Relaxed structures from a DFT study of Si on Ga's site at the As core of the 30° Shockley partial in GaAs (F-43m)

They can include metastable forms and reference structures, such as a clean host or a free molecule. Learned potentials proposed many of the starting structures, and made any amorphous part.

The defect in the dipole's cell (As288Ga287Si, charge -2, net moment 1 μB), relaxed in r2SCAN:
576
Lattice="21.4436 -19.6645 0.9696 20.3312 19.6645 -0.8532 0 0 16.0337" pbc="T T T"
As 12.496 9.404 -0.36
Ga 28.731 10.238 -0.286
As 17.192 6.129 -0.187
As 24.154 6.128 -0.152
Ga 19.512 6.942 -0.152
Ga 26.459 6.948 -0.204
As 19.494 9.398 -0.162
As 26.432 9.4 -0.207
Ga 14.829 10.214 -0.233
Ga 21.812 10.217 -0.155
As 14.856 12.676 -0.203
Ga 17.245 3.673 -0.123
Ga 24.216 3.675 -0.1
As 21.823 12.673 -0.116
Ga 17.188 13.488 -0.128
Ga 24.137 13.5 -0.148
As 24.194 15.952 -0.057
Ga 15.114 0.398 0.025
As 17.25 15.943 -0.04
Ga 19.582 16.777 -0.009
As 12.837 -0.43 0.084
Ga 26.858 -2.859 0.235
Ga 12.946 -2.865 0.278
As 29.295 -6.938 0.402
As 31.642 -3.585 0.395
Ga 10.701 -6.193 0.467
Ga 31.623 -6.068 0.495
As 10.647 -3.744 0.493
As 8.396 -6.992 0.593
Ga 6.171 -2.848 0.722
Ga 33.999 -2.807 0.864
As 6.256 -0.401 0.952
Ga 3.986 0.422 0.962
As 41.19 -0.425 1.123
Ga 38.913 0.414 1.174
As 4.237 2.877 1.218
As 34.158 -0.364 1.284
Ga 6.612 3.649 1.308
As 6.648 6.121 1.391
Ga 34.489 3.748 1.509
As 34.529 6.19 1.538
Ga 8.99 6.92 1.555
Ga 11.329 10.251 1.617
As 11.391 2.758 1.691
As 32.188 2.997 1.676
As 13.678 6.106 1.719
Ga 29.91 7.003 1.672
As 29.894 9.441 1.694
Ga 13.708 3.635 1.793
Ga 27.677 3.683 1.85
As 27.622 6.139 1.791
Ga 16.004 6.932 1.802
As 15.999 9.394 1.784
As 22.972 9.401 1.845
Ga 18.324 10.211 1.839
Ga 25.284 10.223 1.808
As 25.286 12.678 1.842
As 9.436 -0.683 1.899
As 18.432 2.858 1.902
As 25.381 2.858 1.909
Ga 20.741 3.673 1.915
As 20.683 6.128 1.86
Ga 22.995 6.946 1.853
As 18.345 12.669 1.877
Ga 20.668 13.492 1.897
As 23.219 -0.42 2.044
As 30.04 -0.408 1.953
Ga 18.565 0.406 2.039
Ga 25.517 0.404 2.007
As 20.723 15.947 1.983
Ga 23.044 16.788 1.961
As 16.271 -0.414 2.06
Ga 11.63 0.308 2.079
As 18.726 -16.787 2.215
Ga 21.043 -15.959 2.186
As 21.042 -3.686 2.184
Ga 16.402 -2.863 2.193
Ga 23.353 -2.872 2.188
As 21.108 -13.502 2.258
Ga 16.502 -12.668 2.313
Ga 23.432 -12.686 2.273
As 16.506 -10.219 2.332
As 23.453 -10.228 2.294
Ga 18.815 -9.405 2.29
Ga 25.78 -9.42 2.342
As 18.792 -6.953 2.268
As 25.769 -6.96 2.308
Ga 14.161 -6.149 2.33
Ga 21.103 -6.138 2.255
As 14.111 -3.7 2.266
As 28.051 -3.68 2.283
Ga 30.371 -2.821 2.32
Ga 11.877 -9.428 2.445
Ga 28.095 -6.138 2.379
Ga 32.165 0.657 2.377
As 30.452 -10.263 2.485
As 11.863 -6.985 2.452
As 32.793 -6.935 2.536
Si 9.55 -2.916 2.474
Ga 7.272 -6.194 2.627
As 7.317 -3.732 2.695
Ga 35.135 -6.15 2.759
As 35.189 -3.691 2.847
Ga 37.547 -2.89 2.944
As 2.841 -0.414 2.965
Ga 7.531 0.344 2.999
Ga 0.556 0.418 3.035
As 37.777 -0.437 3.161
Ga 35.499 0.365 3.253
As 7.796 2.803 3.325
As 35.615 2.854 3.463
Ga 10.164 3.58 3.62
As 10.163 6.07 3.594
Ga 33.378 7.003 3.557
As 12.496 9.403 3.648
Ga 31.082 3.853 3.69
As 31.05 6.267 3.681
Ga 12.489 6.924 3.696
Ga 28.739 10.223 3.724
As 14.928 2.848 3.836
As 28.84 2.865 3.841
As 17.19 6.126 3.822
Ga 26.463 6.953 3.801
As 19.493 9.396 3.845
As 26.433 9.403 3.802
Ga 14.826 10.219 3.776
As 14.85 12.683 3.807
As 21.914 2.854 3.93
Ga 17.245 3.67 3.886
Ga 24.215 3.672 3.907
As 24.159 6.127 3.855
Ga 19.51 6.94 3.856
Ga 21.811 10.216 3.853
As 21.824 12.671 3.889
Ga 17.183 13.49 3.884
Ga 24.14 13.495 3.866
As 24.193 15.948 3.932
As 19.753 -0.416 4.047
Ga 22.048 0.401 4.034
Ga 28.911 0.383 3.977
As 17.241 15.946 3.979
Ga 19.574 16.779 4.002
As 12.803 -0.434 4.117
As 26.627 -0.422 4.053
Ga 15.093 0.4 4.051
As 22.188 -16.783 4.182
Ga 17.578 -15.964 4.237
Ga 24.526 -15.961 4.196
As 17.569 -3.687 4.2
As 24.531 -3.694 4.217
Ga 19.869 -2.867 4.174
As 17.642 -13.505 4.301
As 24.591 -13.502 4.278
Ga 19.955 -12.686 4.27
Ga 26.93 -12.7 4.349
As 19.97 -10.229 4.292
Ga 15.349 -9.405 4.344
Ga 22.287 -9.413 4.294
As 15.326 -6.958 4.326
As 22.269 -6.958 4.269
Ga 17.629 -6.137 4.269
Ga 24.589 -6.148 4.297
Ga 12.944 -2.872 4.256
Ga 26.848 -2.867 4.251
As 13.045 -10.224 4.427
As 26.955 -10.232 4.36
As 29.299 -6.937 4.41
As 10.639 -3.713 4.443
As 31.656 -3.584 4.4
Ga 29.289 -9.414 4.463
Ga 10.689 -6.182 4.459
Ga 31.628 -6.069 4.501
As 8.393 -6.999 4.62
Ga 6.178 -2.877 4.773
Ga 34.037 -2.845 4.857
Ga 32.247 0.653 4.861
As 6.3 -0.429 4.953
Ga 4.02 0.42 4.975
As 41.16 -0.421 5.138
Ga 38.871 0.414 5.209
As 4.243 2.876 5.226
As 34.366 -0.431 5.28
Ga 6.61 3.66 5.311
As 6.649 6.128 5.391
Ga 34.508 3.755 5.483
As 34.536 6.194 5.537
As 32.225 2.978 5.639
Ga 8.992 6.917 5.566
Ga 11.328 10.25 5.625
As 11.397 2.795 5.696
As 13.682 6.116 5.73
Ga 29.904 7.011 5.713
As 29.892 9.446 5.721
Ga 13.72 3.649 5.807
Ga 27.668 3.687 5.828
As 27.618 6.143 5.8
Ga 16.008 6.937 5.811
As 16.001 9.397 5.79
Ga 18.327 10.211 5.846
Ga 25.272 10.206 5.82
As 30.237 -0.35 5.948
As 18.434 2.856 5.909
As 25.374 2.857 5.917
Ga 20.742 3.67 5.923
As 20.681 6.124 5.867
Ga 22.992 6.938 5.859
As 22.963 9.39 5.854
As 18.348 12.667 5.882
As 25.265 12.654 5.859
Ga 20.67 13.491 5.903
Ga 18.586 0.404 6.035
Ga 25.481 0.403 6.041
As 20.729 15.945 5.982
Ga 23.052 16.785 5.967
As 16.299 -0.419 6.051
As 23.194 -0.423 6.063
Ga 11.588 0.361 6.098
As 18.717 -16.786 6.227
Ga 21.039 -15.96 6.198
As 21.038 -3.687 6.193
Ga 16.391 -2.869 6.189
Ga 23.348 -2.874 6.199
As 21.106 -13.502 6.268
Ga 16.506 -12.664 6.317
Ga 23.432 -12.685 6.283
As 16.506 -10.216 6.34
As 23.454 -10.226 6.303
Ga 18.815 -9.404 6.299
As 18.789 -6.953 6.277
As 25.777 -6.954 6.318
Ga 14.16 -6.151 6.331
Ga 21.1 -6.139 6.264
As 14.096 -3.704 6.262
As 28.073 -3.661 6.289
Ga 30.399 -2.784 6.319
Ga 11.878 -9.432 6.44
Ga 25.784 -9.416 6.353
As 11.866 -6.994 6.436
Ga 28.105 -6.124 6.386
As 30.452 -10.266 6.494
As 32.79 -6.935 6.546
Ga 9.52 -2.947 6.556
Ga 7.238 -6.197 6.652
As 7.241 -3.766 6.743
Ga 35.13 -6.149 6.777
As 35.174 -3.689 6.88
Ga 37.526 -2.877 6.961
As 2.847 -0.415 6.96
Ga 0.569 0.418 7.022
Ga 7.395 0.393 7.011
As 9.582 -0.596 7.059
As 37.695 -0.416 7.203
Ga 35.404 0.448 7.335
As 7.766 2.83 7.334
As 35.596 2.907 7.483
Ga 10.159 3.569 7.639
As 10.159 6.064 7.607
Ga 33.376 6.989 7.562
Ga 31.082 3.731 7.677
As 31.07 6.181 7.679
Ga 12.486 6.924 7.707
As 12.495 9.403 7.656
Ga 28.727 10.24 7.737
As 14.94 2.844 7.844
As 28.81 2.886 7.84
As 17.194 6.129 7.83
Ga 26.458 6.944 7.813
As 26.431 9.394 7.813
Ga 14.828 10.213 7.783
As 14.855 12.675 7.812
Ga 28.994 0.441 7.912
As 21.914 2.852 7.94
Ga 17.248 3.674 7.893
Ga 24.216 3.673 7.917
As 24.153 6.126 7.865
Ga 19.512 6.941 7.865
As 19.491 9.396 7.855
Ga 21.807 10.213 7.863
As 21.814 12.667 7.901
Ga 17.187 13.487 7.887
Ga 24.126 13.493 7.879
As 26.694 -0.41 8.031
Ga 15.154 0.393 8.05
As 17.25 15.942 7.974
As 24.162 15.944 7.957
Ga 19.582 16.777 8.003
As 12.892 -0.435 8.087
As 19.742 -0.417 8.062
Ga 22.034 0.399 8.052
As 22.193 -16.784 8.188
Ga 24.531 -15.963 8.208
As 17.557 -3.688 8.205
As 24.537 -3.686 8.224
Ga 19.86 -2.869 8.181
Ga 17.578 -15.956 8.251
As 17.639 -13.498 8.312
As 24.592 -13.504 8.285
Ga 19.953 -12.682 8.28
As 19.969 -10.225 8.301
Ga 22.288 -9.41 8.303
As 15.318 -6.961 8.334
As 22.271 -6.954 8.277
Ga 17.621 -6.138 8.277
Ga 24.592 -6.143 8.304
Ga 12.951 -2.887 8.276
Ga 26.856 -2.859 8.252
Ga 26.933 -12.71 8.362
As 13.037 -10.233 8.433
As 26.956 -10.24 8.37
Ga 15.342 -9.41 8.352
As 29.295 -6.939 8.419
As 31.642 -3.585 8.412
Ga 29.288 -9.416 8.472
Ga 10.728 -6.25 8.48
Ga 31.624 -6.068 8.512
As 10.717 -3.847 8.472
As 8.399 -6.995 8.629
Ga 6.132 -2.862 8.778
Ga 34 -2.807 8.88
As 6.218 -0.411 8.993
Ga 3.962 0.416 9.006
As 41.187 -0.424 9.127
Ga 38.911 0.414 9.183
As 4.231 2.872 9.243
As 34.159 -0.364 9.299
Ga 6.605 3.647 9.343
As 6.647 6.12 9.412
Ga 34.487 3.753 9.527
As 34.525 6.196 9.557
Ga 8.99 6.916 9.578
Ga 11.329 10.251 9.634
As 11.415 2.782 9.708
As 32.188 2.998 9.693
As 13.685 6.119 9.736
Ga 29.907 7.001 9.69
As 29.895 9.437 9.713
Ga 13.725 3.653 9.809
As 27.621 6.136 9.809
Ga 16.01 6.939 9.819
As 16 9.399 9.801
Ga 25.273 10.211 9.825
As 9.493 -0.62 9.949
As 18.435 2.857 9.918
As 25.379 2.857 9.926
Ga 20.742 3.672 9.931
Ga 27.676 3.681 9.867
As 20.681 6.125 9.876
Ga 22.991 6.94 9.87
As 22.964 9.392 9.862
Ga 18.324 10.212 9.856
As 18.34 12.669 9.894
As 25.269 12.658 9.862
Ga 20.661 13.49 9.915
As 30.039 -0.407 9.97
Ga 25.514 0.403 10.025
As 20.708 15.944 10
Ga 23.025 16.782 9.984
As 16.307 -0.419 10.076
As 23.216 -0.42 10.062
Ga 11.696 0.34 10.081
Ga 18.587 0.406 10.056
As 18.725 -16.787 10.231
Ga 21.042 -15.958 10.204
As 21.035 -3.685 10.201
Ga 16.401 -2.87 10.209
Ga 23.348 -2.872 10.205
As 21.108 -13.502 10.274
Ga 16.499 -12.665 10.331
Ga 23.432 -12.686 10.29
As 23.452 -10.228 10.311
Ga 18.811 -9.403 10.307
As 18.786 -6.951 10.285
As 25.769 -6.962 10.326
Ga 14.16 -6.15 10.345
Ga 21.098 -6.138 10.272
As 14.114 -3.703 10.281
As 28.05 -3.68 10.3
Ga 30.371 -2.821 10.337
As 16.501 -10.215 10.35
Ga 25.781 -9.422 10.36
Ga 28.094 -6.138 10.396
Ga 32.166 0.657 10.394
As 30.452 -10.265 10.503
Ga 11.885 -9.45 10.464
As 11.879 -7.023 10.472
Ga 9.569 -2.971 10.486
As 32.794 -6.935 10.552
Ga 7.239 -6.175 10.652
As 7.258 -3.745 10.73
Ga 35.136 -6.15 10.775
As 35.191 -3.691 10.863
Ga 37.549 -2.89 10.961
As 2.796 -0.419 10.985
Ga 7.531 0.335 11.049
Ga 0.527 0.42 11.049
As 37.779 -0.436 11.174
Ga 35.5 0.366 11.268
As 7.801 2.802 11.351
As 35.614 2.856 11.48
Ga 10.174 3.57 11.646
As 10.166 6.064 11.613
Ga 33.377 7.006 11.583
Ga 31.082 3.852 11.708
As 31.05 6.267 11.698
Ga 12.49 6.927 11.714
As 12.496 9.406 11.665
Ga 28.736 10.233 11.738
As 17.193 6.128 11.839
Ga 26.463 6.952 11.819
As 26.433 9.4 11.818
Ga 14.827 10.22 11.793
As 14.849 12.684 11.825
As 14.936 2.849 11.851
As 21.913 2.853 11.948
As 28.84 2.864 11.859
Ga 17.247 3.672 11.901
Ga 24.214 3.672 11.925
As 24.158 6.126 11.872
Ga 19.511 6.94 11.873
As 19.491 9.395 11.862
Ga 21.807 10.214 11.87
As 21.816 12.667 11.908
Ga 17.182 13.491 11.903
Ga 24.128 13.495 11.88
Ga 28.91 0.383 11.995
As 17.24 15.946 11.999
As 24.169 15.944 11.958
Ga 19.572 16.779 12.025
As 12.851 -0.434 12.122
As 19.754 -0.415 12.073
As 26.626 -0.421 12.071
Ga 15.12 0.397 12.052
Ga 22.049 0.401 12.056
As 22.183 -16.783 12.2
Ga 24.522 -15.96 12.219
As 17.561 -3.685 12.225
As 24.529 -3.694 12.233
Ga 19.864 -2.867 12.195
Ga 17.577 -15.963 12.253
As 17.641 -13.504 12.317
As 24.589 -13.501 12.295
Ga 19.953 -12.684 12.287
As 19.967 -10.227 12.309
Ga 22.285 -9.412 12.31
As 15.321 -6.954 12.348
As 22.267 -6.957 12.285
Ga 17.624 -6.135 12.29
Ga 24.588 -6.148 12.313
Ga 12.943 -2.884 12.278
Ga 26.846 -2.867 12.268
Ga 26.931 -12.706 12.373
As 26.956 -10.237 12.379
Ga 15.346 -9.4 12.365
As 29.299 -6.938 12.427
As 31.658 -3.584 12.417
As 13.043 -10.222 12.46
Ga 29.289 -9.416 12.481
Ga 10.714 -6.196 12.474
Ga 31.629 -6.069 12.518
As 10.689 -3.776 12.498
As 8.401 -6.994 12.625
Ga 6.143 -2.864 12.765
Ga 34.038 -2.845 12.873
Ga 32.249 0.652 12.878
As 6.233 -0.418 12.994
Ga 3.978 0.414 12.988
As 41.15 -0.421 13.161
Ga 38.864 0.413 13.228
As 4.237 2.871 13.244
As 34.369 -0.431 13.297
Ga 6.615 3.639 13.337
As 6.65 6.115 13.415
Ga 34.509 3.754 13.502
As 34.536 6.194 13.559
Ga 8.992 6.913 13.582
Ga 11.328 10.25 13.643
As 11.415 2.784 13.719
As 32.225 2.977 13.656
As 13.686 6.12 13.745
Ga 29.904 7.013 13.729
As 29.893 9.448 13.734
As 9.418 -0.567 13.786
Ga 13.721 3.654 13.818
Ga 27.668 3.688 13.845
As 27.618 6.144 13.817
Ga 16.01 6.94 13.827
As 16.002 9.399 13.808
Ga 25.275 10.213 13.832
As 18.433 2.856 13.928
As 25.374 2.858 13.935
Ga 20.741 3.671 13.941
As 20.681 6.125 13.885
Ga 22.993 6.941 13.875
As 22.965 9.393 13.87
Ga 18.327 10.212 13.864
As 18.348 12.668 13.901
As 25.272 12.661 13.867
Ga 20.669 13.492 13.922
As 30.238 -0.351 13.965
As 20.728 15.945 14.008
Ga 23.051 16.785 13.99
As 16.291 -0.417 14.076
As 23.193 -0.423 14.084
Ga 11.606 0.331 14.099
Ga 18.58 0.405 14.06
Ga 25.481 0.403 14.06
As 18.714 -16.787 14.244
Ga 21.035 -15.959 14.215
As 21.037 -3.687 14.212
Ga 16.389 -2.867 14.223
Ga 23.348 -2.874 14.216
As 21.105 -13.501 14.284
Ga 16.506 -12.664 14.336
Ga 23.43 -12.683 14.299
As 23.454 -10.225 14.319
Ga 18.814 -9.403 14.317
As 18.789 -6.952 14.296
As 25.778 -6.953 14.333
Ga 21.099 -6.139 14.282
As 14.092 -3.697 14.297
As 28.073 -3.661 14.304
Ga 30.399 -2.784 14.335
As 16.506 -10.215 14.358
Ga 25.784 -9.416 14.369
Ga 14.157 -6.143 14.358
Ga 28.105 -6.124 14.402
As 30.452 -10.268 14.511
Ga 11.876 -9.421 14.479
As 11.861 -6.981 14.478
Ga 9.523 -2.85 14.497
As 32.79 -6.935 14.564
Ga 7.243 -6.175 14.647
As 7.257 -3.744 14.726
Ga 35.13 -6.149 14.795
As 35.174 -3.689 14.898
Ga 37.526 -2.878 14.981
As 2.826 -0.416 14.982
Ga 7.569 0.341 15.038
Ga 0.556 0.419 15.048
As 37.697 -0.417 15.226
Ga 35.405 0.445 15.355
As 7.792 2.809 15.359
As 35.597 2.903 15.5
Ga 10.162 3.573 15.645
As 10.165 6.067 15.623
Ga 33.376 6.989 15.584
Ga 31.083 3.731 15.694
As 31.071 6.182 15.696
Ga 12.488 6.925 15.722
Ga 28.995 0.442 15.929
As 14.932 2.848 15.859
As 28.811 2.887 15.857
As 26.696 -0.41 16.048
As 21.914 2.854 15.958
As 19.736 -0.416 16.086
Ga 22.03 0.401 16.072
As 22.19 -16.783 16.204
Ga 24.528 -15.96 16.219
As 17.563 -3.687 16.229
As 24.539 -3.686 16.239
Ga 19.864 -2.868 16.202
Ga 17.578 -15.958 16.268
As 17.64 -13.5 16.328
As 24.591 -13.501 16.302
Ga 19.954 -12.683 16.297
As 19.971 -10.226 16.317
Ga 22.289 -9.41 16.319
As 22.273 -6.955 16.293
Ga 17.623 -6.138 16.298
Ga 24.594 -6.142 16.32
Ga 26.933 -12.709 16.376
As 26.956 -10.239 16.386
Ga 15.344 -9.409 16.372
As 15.319 -6.96 16.354
As 13.038 -10.23 16.461
Ga 29.288 -9.415 16.487
